Relaxed structures from a DFT study of C on N's site next to a vacancy of N in AlN (P63mc)

They can include metastable forms, forms that only their symmetry keeps from distorting, and reference structures, such as a clean host or a free molecule. Many lattices were held, and may come from another functional. Learned potentials proposed many of the starting structures, and made any amorphous part.

A supercell with the defect (80 Al, 1 C and 78 N atoms, charge +1, net moment 1 μB), relaxed in HSE06:
159
Lattice="-12.4285 0 0 6.2142 -5.3817 9.9579 -1.5536 13.4542 0" pbc="T T T"
Al -12.437 1.802 0.001
Al -9.322 1.802 0
Al -6.211 1.8 0.002
Al -3.109 1.796 0.006
Al -7.753 4.46 0.001
Al -4.656 4.482 0.006
Al -1.564 4.481 0.008
Al -12.452 7.164 0.015
Al -6.203 7.167 0.009
Al -3.112 7.169 0.003
Al -4.647 9.87 0.004
Al -1.596 9.871 0.014
Al -12.457 12.598 0.011
Al -9.324 12.587 0.014
Al -9.318 6.994 0.058
Al -7.619 9.954 0.056
N -10.866 9.861 1.828
N -10.882 -0.893 1.905
N -7.761 -0.891 1.904
N -4.666 -0.901 1.894
N -1.558 -0.9 1.897
N -9.32 1.798 1.899
N -6.213 1.797 1.899
N -3.109 1.791 1.91
N 0.001 1.795 1.898
N -10.87 4.49 1.893
N -7.765 4.49 1.896
N -4.656 4.483 1.907
N -1.555 4.483 1.912
N -9.318 7.176 1.896
N -6.215 7.176 1.9
N -3.109 7.177 1.901
N 0 7.167 1.907
N -7.77 9.865 1.895
N -4.669 9.865 1.899
N -1.562 9.869 1.907
Al -10.873 0.902 2.492
Al -7.768 0.906 2.494
Al -4.666 0.897 2.489
Al -1.549 0.892 2.482
Al -9.317 3.588 2.491
Al -6.21 3.587 2.496
Al -3.107 3.585 2.502
Al 0.005 3.585 2.484
Al -10.889 6.271 2.507
Al -7.749 6.271 2.512
Al -4.657 6.276 2.497
Al -1.56 6.28 2.493
Al -9.331 8.974 2.479
Al -6.203 8.959 2.51
Al -3.112 8.968 2.498
Al -0.006 8.965 2.473
Al -10.874 11.669 2.472
Al -7.771 11.679 2.506
Al -4.662 11.662 2.492
Al -1.558 11.663 2.494
N -9.32 -1.804 4.37
N -6.216 -1.797 4.392
N -3.109 -1.793 4.391
N 0.003 -1.796 4.388
N -7.769 0.895 4.39
N -4.667 0.89 4.389
N -1.54 0.885 4.381
N 1.56 0.894 4.389
N -9.316 3.587 4.387
N -6.218 3.586 4.386
N -3.091 3.578 4.417
N 0.019 3.584 4.381
N -7.766 6.28 4.398
N -4.663 6.286 4.387
N -1.552 6.288 4.392
N 1.559 6.28 4.394
N -9.324 8.97 4.371
N -6.218 8.973 4.394
N -3.11 8.973 4.392
N 0.008 8.972 4.373
Al -3.099 1.759 4.939
Al -1.52 4.495 4.94
Al -7.773 -0.898 4.976
Al -4.663 -0.902 4.984
Al -1.548 -0.907 4.976
Al 1.558 -0.901 4.971
Al -9.318 1.793 4.98
Al -6.22 1.795 4.986
Al 0.01 1.788 4.97
Al -7.765 4.481 4.992
Al -4.672 4.492 5.009
Al 1.566 4.483 4.979
Al -9.318 7.178 4.987
Al -6.211 7.178 4.997
Al -3.113 7.18 4.988
Al 0.004 7.183 4.978
Al -7.773 9.866 4.984
Al -4.661 9.869 4.985
Al -1.55 9.866 4.973
Al 1.554 9.867 4.979
N -6.224 -3.578 6.879
N -3.108 -3.578 6.883
N 0.011 -3.584 6.873
N 3.107 -3.593 6.875
N -7.778 -0.907 6.875
N -4.662 -0.894 6.885
N -1.544 -0.909 6.878
N 1.56 -0.902 6.873
N -3.077 1.745 6.864
N -6.237 1.764 6.885
N 0.009 1.787 6.876
N 3.103 1.79 6.881
N -7.798 4.481 6.886
N -1.499 4.483 6.863
N 1.557 4.484 6.879
N -9.321 7.178 6.883
N -6.227 7.211 6.889
N -3.094 7.211 6.885
N 0 7.175 6.879
C -4.666 4.489 6.995
Al -3.07 3.566 7.141
Al -4.67 0.904 7.449
Al -1.563 6.285 7.446
Al -6.223 -1.789 7.465
Al -3.107 -1.789 7.465
Al 0.012 -1.799 7.461
Al 3.105 -1.802 7.469
Al -7.782 0.88 7.469
Al -1.528 0.874 7.45
Al 1.561 0.886 7.464
Al -6.253 3.562 7.483
Al 0.026 3.575 7.451
Al 3.1 3.582 7.466
Al -7.761 6.276 7.467
Al -4.658 6.329 7.485
Al 1.555 6.279 7.462
Al -6.222 8.99 7.47
Al -3.1 8.991 7.467
Al 0.001 8.97 7.464
Al 3.106 8.97 7.472
N -4.668 -4.459 9.37
N -1.55 -4.468 9.37
N 1.552 -4.481 9.367
N 4.656 -4.483 9.373
N -6.223 -1.786 9.369
N -3.106 -1.781 9.369
N 0.008 -1.792 9.365
N 3.105 -1.798 9.371
N -4.666 0.909 9.361
N -1.545 0.896 9.359
N 1.549 0.893 9.368
N 4.651 0.887 9.374
N -6.276 3.563 9.401
N -0.004 3.579 9.361
N 3.089 3.579 9.369
N -7.771 6.279 9.374
N -4.671 6.348 9.401
N -1.567 6.28 9.359
N 1.545 6.275 9.367
Al -4.824 4.581 9.898
Al -4.672 -0.915 9.954
Al 0.01 7.195 9.955
Al 3.102 7.178 9.956
